Relaxed structures from a DFT study of a vacancy of Sn in free-standing monolayer SnSe (puckered)

They can include metastable forms and reference structures, such as a clean host or a free molecule. Learned potentials proposed many of the starting structures, and made any amorphous part.

A slab (Se50Sn49, charge +2), relaxed in r2SCAN+rVV10:
99
Lattice="20.8404 0 0 0 22.4615 0 0 0 19" pbc="T T F"
Se 6.301 20.659 7.671
Se 18.709 20.66 7.672
Sn 8.428 0.14 7.901
Sn 16.579 0.141 7.9
Sn 0.009 17.87 7.922
Sn 4.158 17.868 7.922
Sn 12.504 0.084 7.966
Sn 0.138 0.229 8.137
Sn 4.026 0.232 8.139
Sn 8.333 18.009 8.074
Sn 12.504 18.042 8.14
Sn 16.675 18.009 8.073
Sn 8.264 4.575 8.213
Sn 12.504 4.582 8.187
Sn 16.744 4.576 8.211
Sn 4.181 13.395 8.215
Sn 8.371 13.437 8.235
Sn 16.638 13.436 8.234
Sn 20.828 13.395 8.215
Sn 0.028 8.941 8.316
Sn 4.141 8.941 8.317
Sn 8.274 8.935 8.314
Sn 12.505 8.942 8.305
Sn 16.735 8.936 8.313
Sn 12.504 13.491 8.327
Se 2.083 16.059 8.345
Se 2.084 20.689 8.278
Se 10.425 20.671 8.271
Se 14.584 20.671 8.27
Se 6.184 2.635 8.447
Se 18.824 2.636 8.445
Se 10.407 2.696 8.355
Se 14.603 2.695 8.354
Se 6.268 16.107 8.365
Se 18.74 16.107 8.365
Sn 0.253 4.241 8.454
Sn 3.917 4.241 8.455
Se 2.084 11.567 8.549
Se 10.396 16.199 8.502
Se 14.613 16.199 8.5
Se 2.084 7.114 8.644
Se 6.22 7.057 8.575
Se 10.387 7.068 8.555
Se 14.622 7.068 8.554
Se 18.79 7.057 8.574
Se 6.282 11.594 8.566
Se 10.473 11.602 8.58
Se 14.535 11.602 8.579
Se 18.726 11.593 8.565
Se 2.085 2.216 9.263
Sn 6.114 20.249 10.157
Sn 18.89 20.254 10.159
Se 8.329 0.334 10.607
Se 16.683 0.332 10.606
Se 4.217 18.487 10.596
Se 20.788 18.49 10.596
Se 12.505 0.393 10.658
Se 12.504 18.518 10.785
Se 8.124 18.711 10.779
Se 16.883 18.71 10.778
Se 4.661 22.3 10.834
Se 20.349 22.303 10.833
Se 8.302 4.764 10.909
Se 12.505 4.788 10.887
Se 16.708 4.765 10.908
Se 0.009 13.908 10.878
Se 4.158 13.908 10.878
Se 8.353 13.918 10.893
Se 16.655 13.917 10.892
Sn 2.082 20.399 10.945
Sn 10.396 2.261 10.999
Sn 14.613 2.26 10.998
Se 8.349 9.342 10.985
Se 12.505 9.292 10.98
Se 16.66 9.341 10.984
Se 4.19 9.362 10.99
Se 20.818 9.362 10.99
Se 12.505 14.003 11.009
Sn 2.083 15.724 11.03
Sn 10.475 20.47 10.971
Sn 14.533 20.47 10.97
Sn 6.338 2.209 11.092
Sn 18.671 2.211 11.09
Se 0.02 4.812 11.063
Se 4.148 4.813 11.065
Sn 6.255 15.763 11.067
Sn 18.753 15.763 11.067
Sn 10.399 6.649 11.216
Sn 14.61 6.65 11.215
Sn 2.084 11.196 11.235
Sn 6.272 11.208 11.248
Sn 10.426 11.176 11.248
Sn 14.583 11.175 11.247
Sn 18.737 11.208 11.248
Sn 10.401 15.811 11.162
Sn 14.608 15.811 11.16
Sn 2.084 6.675 11.329
Sn 6.185 6.66 11.254
Sn 18.825 6.66 11.252

A slab (Se50Sn49, charge +2), relaxed in r2SCAN+rVV10:
99
Lattice="20.8404 0 0 0 22.4615 0 0 0 19" pbc="T T F"
Sn 8.334 13.541 8.047
Sn 12.506 18.002 8.019
Sn 8.329 0.05 8.101
Sn 12.505 0.074 8.098
Sn 16.683 0.05 8.105
Sn 0.128 4.384 8.148
Sn 8.276 4.537 8.123
Sn 16.732 4.537 8.128
Sn 12.505 4.567 8.102
Sn 0.006 9.021 8.106
Sn 4.16 9.016 8.101
Sn 8.315 9.031 8.079
Sn 12.505 9.018 8.051
Sn 16.692 9.037 8.085
Sn 16.672 13.541 8.051
Sn 0.005 13.56 8.074
Sn 4.164 13.557 8.071
Sn 12.504 13.583 8.078
Se 10.425 16.102 8.105
Se 14.587 16.104 8.106
Sn 0.002 18.081 8.121
Sn 4.164 18.085 8.124
Sn 8.315 18.076 8.094
Sn 16.695 18.081 8.099
Sn 0.05 0.138 8.222
Sn 4.126 0.128 8.212
Se 10.405 2.668 8.211
Se 14.607 2.669 8.213
Sn 4.036 4.383 8.154
Se 2.083 7.115 8.222
Se 6.237 7.131 8.226
Se 10.408 7.12 8.233
Se 14.603 7.121 8.235
Se 18.769 7.138 8.23
Se 6.242 11.64 8.203
Se 10.419 11.645 8.168
Se 14.591 11.644 8.172
Se 18.766 11.641 8.205
Se 2.083 11.654 8.222
Se 2.084 16.159 8.242
Se 6.24 16.159 8.201
Se 18.767 16.158 8.207
Se 2.084 20.636 8.208
Se 6.265 20.608 8.182
Se 10.433 20.626 8.213
Se 14.577 20.625 8.215
Se 18.746 20.613 8.183
Se 6.217 2.598 8.28
Se 18.792 2.595 8.283
Se 2.079 2.548 8.626
Se 12.503 9.405 10.724
Se 8.34 13.904 10.73
Se 12.504 13.894 10.746
Se 16.668 13.903 10.734
Se 12.505 18.317 10.719
Se 8.36 0.389 10.792
Se 12.505 0.439 10.775
Se 16.65 0.389 10.797
Se 0.002 4.91 10.803
Se 4.164 4.907 10.807
Se 8.313 4.887 10.798
Se 12.505 4.891 10.788
Se 16.695 4.889 10.801
Se 4.172 9.404 10.783
Se 8.35 9.413 10.754
Se 16.658 9.416 10.76
Se 20.836 9.405 10.788
Se 4.174 13.907 10.753
Se 20.836 13.907 10.756
Sn 10.399 15.844 10.799
Sn 14.607 15.844 10.8
Se 8.397 18.311 10.76
Se 16.614 18.315 10.765
Se 4.173 18.411 10.801
Se 20.837 18.412 10.798
Se 4.255 0.205 10.866
Se 20.753 0.204 10.877
Sn 10.416 2.328 10.894
Sn 14.593 2.327 10.895
Sn 2.083 6.754 10.92
Sn 6.194 6.777 10.919
Sn 10.391 6.79 10.919
Sn 14.617 6.79 10.921
Sn 18.815 6.779 10.922
Sn 2.085 11.305 10.903
Sn 6.259 11.305 10.888
Sn 10.43 11.324 10.851
Sn 14.575 11.324 10.856
Sn 18.748 11.309 10.89
Sn 2.085 15.814 10.921
Sn 6.258 15.826 10.884
Sn 18.751 15.824 10.89
Sn 10.409 20.218 10.896
Sn 14.599 20.22 10.898
Sn 2.084 20.34 10.905
Sn 6.159 20.449 10.897
Sn 18.85 20.447 10.896
Sn 6.181 2.196 10.977
Sn 18.827 2.196 10.981

A slab (Se50Sn49, charge +2, net moment 2 μB), relaxed in r2SCAN+rVV10:
99
Lattice="20.8404 0 0 0 22.4615 0 0 0 19" pbc="T T F"
Se 6.261 20.637 7.929
Sn 8.361 0.08 7.997
Sn 12.509 0.066 8.038
Sn 16.651 0.069 8.014
Sn 4.172 18.007 8.035
Sn 12.503 18.013 8.019
Sn 20.835 18.012 8.046
Se 18.743 20.622 7.963
Sn 0.071 0.134 8.108
Sn 4.083 0.147 8.104
Sn 8.271 4.545 8.138
Sn 16.739 4.543 8.148
Sn 12.506 8.983 8.128
Sn 0.001 13.496 8.137
Sn 4.164 13.492 8.129
Sn 8.339 13.494 8.093
Sn 16.671 13.501 8.106
Sn 8.321 18.028 8.062
Sn 16.689 18.028 8.079
Se 10.4 2.662 8.25
Sn 12.506 4.552 8.15
Sn 0.017 8.976 8.187
Sn 4.151 8.978 8.18
Sn 8.311 8.988 8.181
Sn 16.698 8.988 8.188
Sn 12.507 13.539 8.179
Se 10.414 16.121 8.202
Se 14.587 16.115 8.197
Se 2.085 20.643 8.245
Se 10.427 20.636 8.219
Se 14.582 20.63 8.229
Se 14.61 2.661 8.256
Sn 0.159 4.331 8.267
Sn 3.999 4.328 8.268
Se 6.235 7.1 8.349
Se 2.082 11.613 8.344
Se 6.251 11.611 8.327
Se 10.436 11.627 8.313
Se 14.573 11.631 8.324
Se 18.757 11.615 8.34
Se 2.086 16.132 8.293
Se 6.252 16.125 8.269
Se 18.759 16.124 8.278
Se 6.215 2.61 8.358
Se 18.791 2.61 8.373
Se 2.086 7.089 8.374
Se 10.411 7.093 8.355
Se 14.598 7.094 8.361
Se 18.773 7.099 8.359
Se 2.079 2.457 8.882
Sn 6.197 20.402 10.55
Sn 18.818 20.404 10.599
Se 8.31 0.303 10.713
Se 16.691 0.31 10.727
Se 12.504 0.418 10.726
Se 8.315 18.43 10.749
Se 12.498 18.362 10.704
Se 4.239 18.47 10.712
Se 20.787 18.456 10.721
Se 4.384 0.085 10.784
Se 20.649 0.1 10.787
Se 8.317 4.845 10.823
Se 12.5 4.812 10.845
Se 16.687 4.847 10.832
Se 12.501 9.373 10.801
Se 0.013 13.906 10.811
Se 4.162 13.901 10.803
Se 8.341 13.899 10.766
Se 16.664 13.91 10.778
Se 12.5 13.956 10.847
Se 16.676 18.402 10.764
Sn 10.406 2.273 10.91
Sn 14.605 2.275 10.917
Se 0.004 4.873 10.902
Se 4.168 4.87 10.902
Se 4.181 9.378 10.857
Se 8.353 9.385 10.85
Se 16.656 9.386 10.858
Se 20.83 9.379 10.864
Sn 10.387 15.827 10.888
Sn 14.621 15.842 10.884
Sn 2.082 20.343 10.937
Sn 10.428 20.277 10.905
Sn 14.581 20.261 10.914
Sn 6.225 2.178 11.029
Sn 18.79 2.169 11.043
Sn 6.2 6.73 11.037
Sn 10.396 6.723 11.033
Sn 14.607 6.722 11.039
Sn 18.81 6.728 11.047
Sn 2.086 11.253 11.03
Sn 6.264 11.265 11.015
Sn 10.431 11.271 10.996
Sn 14.576 11.267 11.006
Sn 18.746 11.264 11.026
Sn 2.087 15.775 10.968
Sn 6.256 15.788 10.962
Sn 18.755 15.795 10.971
Sn 2.086 6.72 11.071

A slab (Se50Sn49), relaxed in r2SCAN+rVV10:
99
Lattice="20.8404 0 0 0 22.4615 0 0 0 19" pbc="T T F"
Se 2.011 2.748 7.767
Sn 4.212 22.421 8.04
Sn 16.671 0.009 8.107
Sn 0.032 0.089 8.146
Sn 20.788 4.616 8.086
Sn 4.179 17.955 8.149
Sn 12.499 17.965 8.143
Sn 8.356 0.037 8.175
Sn 12.51 0.049 8.154
Sn 16.689 4.498 8.151
Sn 12.513 4.553 8.185
Sn 0.02 8.985 8.164
Sn 4.122 8.985 8.207
Sn 8.262 9.001 8.226
Sn 12.509 9.03 8.21
Sn 16.68 9.036 8.206
Sn 4.157 13.495 8.196
Sn 8.326 13.475 8.201
Sn 12.49 13.51 8.224
Sn 16.666 13.525 8.186
Sn 20.831 13.517 8.183
Sn 0.009 18.037 8.174
Sn 8.33 17.971 8.199
Sn 16.679 18.042 8.174
Sn 8.342 4.731 8.257
Se 2.154 20.637 8.345
Se 18.741 20.601 8.331
Se 18.763 2.642 8.373
Se 10.381 2.745 8.444
Se 14.578 2.663 8.413
Se 14.589 7.166 8.448
Se 18.74 11.658 8.44
Se 2.08 16.133 8.424
Se 6.268 16.093 8.439
Se 14.555 16.102 8.39
Se 18.779 16.18 8.431
Se 6.262 20.627 8.43
Se 10.402 20.642 8.41
Se 14.551 20.624 8.391
Se 6.223 2.784 8.539
Se 2.078 7.112 8.467
Se 6.189 7.104 8.473
Se 10.394 7.153 8.481
Se 18.741 7.163 8.458
Se 2.068 11.645 8.452
Se 6.235 11.625 8.476
Se 10.401 11.599 8.471
Se 14.581 11.654 8.459
Se 10.388 16.121 8.46
Sn 3.785 3.127 9.465
Se 4.058 0.815 10.684
Se 20.834 0.295 10.782
Se 8.427 0.38 10.844
Se 12.514 0.428 10.82
Se 16.672 0.383 10.776
Se 0.027 4.823 10.768
Se 16.681 4.868 10.82
Se 20.818 9.411 10.832
Se 16.678 13.936 10.848
Se 20.826 13.918 10.844
Se 4.188 18.353 10.805
Se 12.491 18.367 10.803
Se 16.661 18.372 10.814
Se 0.067 18.488 10.835
Se 12.521 4.913 10.86
Se 8.32 4.955 10.933
Se 4.133 9.4 10.869
Se 8.284 9.353 10.899
Se 12.504 9.394 10.878
Se 16.669 9.409 10.872
Se 4.15 13.893 10.86
Se 8.33 13.868 10.866
Se 12.497 13.89 10.882
Se 8.311 18.41 10.873
Sn 18.858 2.179 11.039
Sn 2.12 20.318 11.019
Sn 18.897 20.486 11.026
Sn 10.518 2.325 11.091
Sn 14.64 2.272 11.074
Sn 18.798 6.676 11.112
Sn 1.937 6.793 11.125
Sn 6.23 6.815 11.12
Sn 14.644 6.762 11.109
Sn 2.054 11.269 11.119
Sn 6.216 11.252 11.142
Sn 10.403 11.252 11.127
Sn 14.594 11.266 11.127
Sn 18.749 11.283 11.102
Sn 6.243 15.741 11.11
Sn 10.423 15.724 11.129
Sn 2.078 15.772 11.095
Sn 14.61 15.836 11.064
Sn 18.745 15.803 11.096
Sn 6.238 20.217 11.085
Sn 10.455 20.244 11.082
Sn 14.632 20.218 11.063
Sn 6.52 2.259 11.221
Se 4.042 4.928 11.233
Sn 10.472 6.805 11.153

A slab (Se50Sn49), relaxed in r2SCAN+rVV10:
99
Lattice="20.8404 0 0 0 22.4615 0 0 0 19" pbc="T T F"
Sn 12.504 17.864 7.739
Sn 8.346 0.019 7.837
Sn 12.504 0.062 7.813
Sn 8.388 13.519 7.847
Sn 12.562 13.535 7.841
Sn 8.298 18.018 7.791
Sn 16.71 18.006 7.823
Sn 16.664 22.418 7.798
Sn 4.203 4.484 7.928
Sn 8.318 4.5 7.917
Sn 12.511 4.559 7.914
Sn 12.51 9.025 7.917
Sn 8.396 9.054 7.913
Sn 4.094 13.531 7.877
Sn 16.723 13.457 7.865
Sn 20.833 13.529 7.911
Se 10.359 15.996 7.942
Sn 0.005 18.033 7.877
Sn 4.153 18.05 7.869
Sn 0.001 0.049 7.964
Sn 16.676 4.714 8.024
Sn 16.674 9.034 8.015
Sn 4.332 9.205 7.97
Se 14.598 16.041 8
Se 10.47 20.635 8.03
Se 14.572 20.611 7.993
Sn 4.145 0.089 8.082
Se 2.149 2.599 8.054
Se 10.419 2.68 8.13
Se 14.65 2.753 8.14
Sn 20.776 8.923 8.051
Se 6.104 11.491 8.058
Se 14.635 11.618 8.145
Se 10.421 11.659 8.092
Se 2.084 16.137 8.118
Se 18.78 16.144 8.107
Se 6.229 16.166 8.074
Se 6.25 20.632 8.067
Se 18.709 20.554 8.073
Se 6.268 2.602 8.197
Se 19.011 2.957 8.212
Se 1.572 6.54 8.176
Se 14.597 7.146 8.237
Se 10.44 7.158 8.181
Se 6.268 7.253 8.175
Se 18.817 11.563 8.175
Se 2.058 11.677 8.197
Se 2.077 20.654 8.159
Se 18.729 7.133 8.37
Sn 0.378 4.242 8.812
Se 16.655 0.401 10.447
Se 8.39 18.343 10.426
Se 12.487 18.258 10.394
Se 8.395 0.336 10.516
Se 12.529 0.428 10.48
Se 8.256 13.838 10.49
Se 4.179 13.933 10.534
Se 12.488 13.913 10.489
Se 16.714 13.886 10.513
Se 16.605 18.317 10.469
Se -0.002 18.41 10.539
Se 4.17 18.412 10.533
Se 20.723 0.252 10.614
Se 4.199 4.887 10.604
Se 8.328 4.917 10.572
Se 12.49 4.896 10.592
Se 4.101 9.359 10.621
Se 8.353 9.462 10.575
Se 12.501 9.455 10.566
Se 20.837 13.929 10.571
Sn 10.379 15.788 10.637
Se 4.273 0.225 10.716
Se 16.654 4.948 10.701
Se 0.03 9.388 10.688
Se 16.658 9.438 10.673
Sn 6.233 15.819 10.744
Sn 14.631 15.806 10.691
Sn 14.578 20.148 10.664
Sn 10.409 20.187 10.689
Sn 10.43 2.249 10.791
Sn 14.582 2.286 10.784
Sn 6.238 6.768 10.847
Sn 10.394 6.768 10.845
Sn 6.254 11.279 10.764
Sn 10.437 11.349 10.78
Sn 14.566 11.342 10.821
Sn 2.084 15.808 10.787
Sn 18.757 15.81 10.78
Sn 2.086 20.287 10.829
Sn 6.168 20.41 10.773
Sn 18.845 20.397 10.772
Sn 6.236 2.137 10.867
Sn 18.79 2.142 10.881
Sn 2.147 6.72 10.885
Sn 14.537 6.788 10.911
Sn 2.073 11.294 10.866
Sn 18.767 11.292 10.857
Sn 18.693 6.822 11.049
Se 20.835 4.861 11.261

A slab (Se50Sn49), relaxed in r2SCAN+rVV10:
99
Lattice="20.8404 0 0 0 22.4615 0 0 0 19" pbc="T T F"
Sn 0.147 4.306 8.035
Sn 4.025 4.306 8.033
Sn 8.271 4.5 8.029
Sn 12.506 4.547 7.998
Sn 16.74 4.502 8.029
Sn 0.016 9.013 8.001
Sn 4.157 9.013 8.001
Sn 8.31 9.034 7.998
Sn 12.506 9.027 7.984
Sn 16.702 9.035 7.999
Sn 8.333 0.011 8.091
Sn 12.506 0.021 8.091
Sn 16.677 0.013 8.092
Sn 0.008 13.578 8.107
Sn 4.164 13.578 8.106
Sn 8.332 13.556 8.078
Sn 12.506 13.593 8.121
Sn 16.679 13.555 8.078
Sn 12.506 17.99 8.107
Se 10.411 2.673 8.206
Se 14.601 2.673 8.207
Se 2.085 7.134 8.185
Se 6.237 7.147 8.169
Se 10.407 7.147 8.176
Se 14.605 7.148 8.175
Se 18.774 7.147 8.171
Se 2.085 11.688 8.24
Se 6.235 11.677 8.235
Se 10.413 11.67 8.207
Se 14.599 11.67 8.207
Se 18.777 11.677 8.236
Sn -0.001 18.081 8.182
Sn 4.171 18.081 8.182
Sn 8.322 18.07 8.193
Sn 16.689 18.07 8.192
Sn 0.058 0.127 8.267
Sn 4.111 0.127 8.267
Se 6.224 2.574 8.309
Se 18.786 2.576 8.31
Se 10.424 16.107 8.25
Se 14.588 16.108 8.253
Se 2.085 16.175 8.34
Se 6.24 16.165 8.314
Se 18.771 16.165 8.313
Se 2.085 20.642 8.325
Se 6.265 20.606 8.277
Se 10.434 20.597 8.319
Se 14.578 20.598 8.317
Se 18.745 20.607 8.276
Se 2.086 2.493 8.69
Se 12.506 0.467 10.745
Se 0.016 4.91 10.672
Se 4.156 4.91 10.672
Se 8.313 4.91 10.692
Se 12.506 4.923 10.678
Se 16.699 4.911 10.692
Se 0.001 9.391 10.683
Se 4.172 9.39 10.683
Se 8.34 9.4 10.67
Se 12.506 9.396 10.653
Se 16.672 9.4 10.671
Se 8.324 13.893 10.746
Se 16.689 13.893 10.746
Se 8.378 0.412 10.764
Se 16.634 0.412 10.765
Sn 6.187 6.768 10.833
Sn 10.391 6.799 10.842
Sn 14.62 6.8 10.842
Sn 18.826 6.769 10.834
Se 0.008 13.903 10.778
Se 4.163 13.902 10.777
Se 12.507 13.874 10.767
Se 8.386 18.318 10.832
Se 12.507 18.322 10.777
Se 16.628 18.321 10.831
Se 4.174 18.433 10.842
Se 20.836 18.433 10.842
Se 4.269 0.229 10.907
Se 20.743 0.231 10.905
Sn 10.424 2.339 10.874
Sn 14.587 2.339 10.875
Sn 2.086 6.746 10.852
Sn 2.086 11.269 10.9
Sn 6.253 11.273 10.902
Sn 10.428 11.295 10.875
Sn 14.584 11.295 10.875
Sn 18.759 11.273 10.902
Sn 6.207 2.198 10.995
Sn 18.805 2.198 10.997
Sn 2.086 15.788 11.008
Sn 6.26 15.792 10.989
Sn 10.398 15.803 10.95
Sn 14.612 15.802 10.952
Sn 18.752 15.791 10.988
Sn 10.408 20.191 10.999
Sn 14.604 20.192 10.998
Sn 2.085 20.329 11.016
Sn 6.156 20.447 10.987
Sn 18.854 20.448 10.987

A slab (Se50Sn49, net moment 2 μB), relaxed in r2SCAN+rVV10:
99
Lattice="20.8404 0 0 0 22.4615 0 0 0 19" pbc="T T F"
Sn 12.505 17.97 8.019
Sn 8.332 0.025 8.082
Sn 12.506 0.049 8.08
Sn 16.679 0.025 8.082
Sn 0.118 4.376 8.117
Sn 4.053 4.376 8.118
Sn 8.282 4.521 8.114
Sn 16.729 4.522 8.115
Sn 12.506 4.56 8.092
Sn 0.014 8.993 8.097
Sn 4.157 8.993 8.097
Sn 8.307 9.025 8.09
Sn 12.506 9.022 8.069
Sn 16.704 9.026 8.091
Sn 0.009 13.547 8.084
Sn 4.162 13.547 8.084
Sn 8.332 13.525 8.056
Sn 16.68 13.525 8.057
Sn 12.505 13.561 8.067
Sn 0.002 18.073 8.107
Sn 4.169 18.073 8.107
Sn 8.316 18.058 8.082
Sn 16.695 18.057 8.081
Sn 0.049 0.124 8.207
Sn 4.122 0.125 8.207
Se 10.41 11.639 8.228
Se 14.601 11.639 8.228
Se 10.423 16.093 8.17
Se 14.588 16.093 8.17
Se 6.238 16.156 8.244
Se 18.773 16.156 8.244
Se 6.28 20.603 8.23
Se 10.44 20.616 8.239
Se 14.571 20.616 8.239
Se 18.731 20.603 8.229
Se 6.23 2.595 8.298
Se 18.781 2.595 8.298
Se 10.412 2.678 8.255
Se 14.599 2.678 8.255
Se 2.085 7.105 8.274
Se 6.238 7.135 8.285
Se 10.407 7.14 8.269
Se 14.604 7.14 8.27
Se 18.773 7.135 8.285
Se 6.235 11.645 8.257
Se 18.776 11.645 8.258
Se 2.085 11.659 8.27
Se 2.085 16.166 8.275
Se 2.085 20.64 8.26
Se 2.085 2.533 8.417
Se 12.506 0.43 10.746
Se 12.505 9.41 10.731
Se 8.328 13.904 10.723
Se 12.506 13.89 10.723
Se 16.683 13.904 10.723
Se 8.386 18.321 10.734
Se 12.506 18.319 10.698
Se 16.625 18.321 10.733
Se 8.372 0.385 10.76
Se 16.639 0.385 10.76
Se 0.012 4.857 10.783
Se 4.159 4.857 10.783
Se 8.32 4.89 10.778
Se 12.506 4.911 10.766
Se 16.692 4.89 10.779
Se 0.006 9.4 10.767
Se 4.165 9.4 10.767
Se 8.34 9.414 10.754
Se 16.671 9.414 10.754
Se 0.002 13.918 10.752
Se 4.169 13.918 10.752
Se 4.173 18.419 10.773
Se 20.838 18.419 10.773
Se 4.256 0.224 10.857
Se 20.755 0.224 10.856
Sn 10.42 2.303 10.925
Sn 14.592 2.303 10.925
Sn 10.391 6.784 10.941
Sn 14.621 6.784 10.941
Sn 2.086 11.283 10.94
Sn 6.249 11.286 10.93
Sn 10.426 11.311 10.901
Sn 14.585 11.311 10.901
Sn 18.763 11.286 10.93
Sn 2.085 15.812 10.943
Sn 6.258 15.817 10.916
Sn 10.401 15.821 10.856
Sn 14.61 15.822 10.855
Sn 18.753 15.817 10.916
Sn 10.408 20.199 10.91
Sn 14.604 20.199 10.91
Sn 2.086 20.33 10.942
Sn 6.156 20.44 10.931
Sn 18.855 20.44 10.931
Sn 6.188 2.182 10.981
Sn 18.823 2.182 10.981
Sn 2.086 6.695 10.955
Sn 6.18 6.733 10.961
Sn 18.831 6.733 10.961

A slab (Se50Sn49), relaxed in r2SCAN+rVV10:
99
Lattice="20.8404 0 0 0 22.4615 0 0 0 19" pbc="T T F"
Sn 8.336 0.033 7.982
Sn 16.675 0.031 7.989
Sn 0.047 0.107 8.025
Sn 4.122 0.105 8.015
Sn 12.505 0.054 8
Sn 4.173 18.027 8.015
Sn 8.325 18.023 8.026
Sn 12.506 17.958 7.968
Sn 16.687 18.028 8.029
Sn 20.837 18.03 8.017
Sn 16.733 4.549 8.108
Sn 8.278 4.55 8.102
Sn 12.507 4.566 8.081
Sn 12.506 9.034 8.127
Sn 0.008 13.532 8.113
Sn 4.161 13.531 8.11
Sn 8.331 13.511 8.081
Sn 12.506 13.547 8.127
Sn 16.681 13.515 8.086
Se 6.273 20.611 8.09
Se 18.738 20.609 8.102
Se 10.409 2.692 8.209
Se 14.602 2.689 8.213
Sn 0.143 4.377 8.206
Sn 4.028 4.381 8.199
Sn 0.014 8.991 8.162
Sn 4.154 8.991 8.157
Sn 8.311 9.025 8.154
Sn 16.7 9.025 8.162
Se 2.085 16.138 8.249
Se 6.246 16.127 8.231
Se 10.423 16.082 8.163
Se 14.586 16.082 8.167
Se 18.764 16.13 8.236
Se 2.085 20.636 8.158
Se 10.435 20.625 8.167
Se 14.573 20.625 8.17
Se 6.231 2.642 8.292
Se 18.779 2.639 8.297
Se 2.083 7.097 8.337
Se 6.234 7.13 8.329
Se 18.776 7.13 8.335
Se 10.41 7.151 8.32
Se 14.602 7.151 8.323
Se 6.238 11.637 8.309
Se 10.42 11.632 8.288
Se 14.593 11.634 8.291
Se 18.771 11.638 8.314
Se 2.083 11.651 8.33
Se 2.086 2.563 8.689
Se 12.504 18.337 10.646
Se 4.24 0.23 10.675
Se 20.77 0.228 10.686
Se 8.358 0.363 10.677
Se 12.504 0.421 10.677
Se 16.649 0.362 10.683
Se 8.325 13.918 10.739
Se 16.685 13.922 10.744
Se 8.377 18.34 10.679
Se 16.632 18.341 10.681
Se 4.184 18.435 10.677
Se 20.832 18.434 10.681
Se 0.002 4.882 10.849
Se 4.169 4.884 10.841
Se 8.322 4.881 10.775
Se 12.504 4.883 10.763
Se 16.686 4.879 10.781
Se 0.002 9.406 10.82
Se 4.168 9.404 10.816
Se 8.342 9.421 10.808
Se 12.505 9.416 10.784
Se 16.668 9.422 10.815
Se 0.007 13.934 10.772
Se 4.165 13.931 10.769
Se 12.504 13.913 10.77
Sn 10.405 20.213 10.832
Sn 14.603 20.213 10.835
Sn 2.086 20.333 10.828
Sn 6.146 20.465 10.77
Sn 18.865 20.462 10.784
Sn 10.415 2.289 10.862
Sn 14.594 2.287 10.868
Sn 2.086 15.824 10.924
Sn 6.256 15.823 10.912
Sn 10.396 15.832 10.854
Sn 14.615 15.836 10.858
Sn 18.755 15.826 10.916
Sn 6.188 2.158 10.95
Sn 18.82 2.156 10.955
Sn 2.086 6.715 11.032
Sn 6.201 6.741 11.012
Sn 18.808 6.737 11.018
Sn 10.394 6.758 10.989
Sn 14.614 6.757 10.993
Sn 2.085 11.282 11.01
Sn 6.251 11.287 10.993
Sn 10.427 11.305 10.972
Sn 14.582 11.306 10.976
Sn 18.76 11.288 10.997

A slab (Se50Sn49, charge +1, net moment 1 μB), relaxed in r2SCAN+rVV10:
99
Lattice="20.8404 0 0 0 22.4615 0 0 0 19" pbc="T T F"
Sn 12.506 4.555 8.048
Sn 12.506 9.019 8.032
Sn 8.334 0.022 8.072
Sn 12.506 0.037 8.073
Sn 16.678 0.022 8.072
Sn 0.14 4.344 8.09
Sn 4.033 4.345 8.092
Sn 8.276 4.518 8.073
Sn 16.735 4.517 8.073
Sn 0.011 9.013 8.073
Sn 4.162 9.011 8.072
Sn 8.316 9.03 8.058
Sn 16.697 9.031 8.056
Sn 8.339 13.537 8.072
Sn 16.674 13.539 8.073
Sn 0.007 13.558 8.095
Sn 4.167 13.558 8.095
Sn 12.506 13.579 8.117
Sn 12.506 17.985 8.054
Sn 0.001 18.068 8.13
Sn 4.172 18.067 8.131
Sn 8.321 18.06 8.131
Sn 16.692 18.062 8.133
Sn 0.053 0.122 8.205
Sn 4.117 0.124 8.204
Se 10.41 2.665 8.194
Se 14.603 2.665 8.194
Se 2.086 7.119 8.208
Se 6.24 7.135 8.207
Se 10.408 7.128 8.212
Se 14.605 7.127 8.211
Se 18.773 7.136 8.204
Se 6.242 11.645 8.231
Se 10.421 11.644 8.207
Se 14.592 11.646 8.206
Se 18.771 11.647 8.228
Se 2.086 11.658 8.233
Se 10.424 16.093 8.18
Se 14.589 16.095 8.181
Se 2.086 20.634 8.235
Se 6.266 20.601 8.195
Se 10.434 20.601 8.243
Se 14.577 20.601 8.243
Se 18.747 20.601 8.196
Se 6.225 2.586 8.281
Se 18.788 2.585 8.279
Se 6.244 16.147 8.251
Se 18.768 16.148 8.251
Se 2.087 16.153 8.279
Se 2.087 2.522 8.664
Se 12.506 0.443 10.742
Se 0.006 4.899 10.737
Se 4.165 4.899 10.74
Se 8.317 4.886 10.744
Se 12.507 4.892 10.734
Se 16.698 4.886 10.743
Se 8.346 9.397 10.731
Se 12.508 9.388 10.703
Se 16.668 9.399 10.729
Se 8.331 13.891 10.745
Se 16.682 13.893 10.746
Se 12.506 18.318 10.738
Se 8.368 0.387 10.758
Se 16.644 0.387 10.758
Se 0.002 9.389 10.752
Se 4.171 9.387 10.752
Se 0.004 13.9 10.768
Se 4.169 13.899 10.769
Se 12.506 13.881 10.771
Se 8.385 18.318 10.784
Se 16.629 18.321 10.785
Se -0.002 18.417 10.798
Se 4.175 18.417 10.799
Se 4.263 0.209 10.854
Se 20.748 0.207 10.857
Sn 10.42 2.322 10.865
Sn 14.593 2.322 10.866
Sn 2.086 6.737 10.892
Sn 6.193 6.761 10.885
Sn 10.394 6.783 10.887
Sn 14.619 6.783 10.886
Sn 18.821 6.761 10.881
Sn 2.087 11.282 10.907
Sn 6.257 11.283 10.909
Sn 10.431 11.298 10.886
Sn 14.583 11.299 10.884
Sn 18.756 11.285 10.906
Sn 6.259 15.804 10.933
Sn 10.4 15.818 10.878
Sn 14.613 15.819 10.879
Sn 18.755 15.805 10.933
Sn 10.409 20.205 10.924
Sn 14.602 20.206 10.925
Sn 2.087 20.331 10.926
Sn 6.16 20.44 10.902
Sn 18.853 20.438 10.905
Sn 6.196 2.187 10.968
Sn 18.816 2.187 10.967
Sn 2.087 15.801 10.956
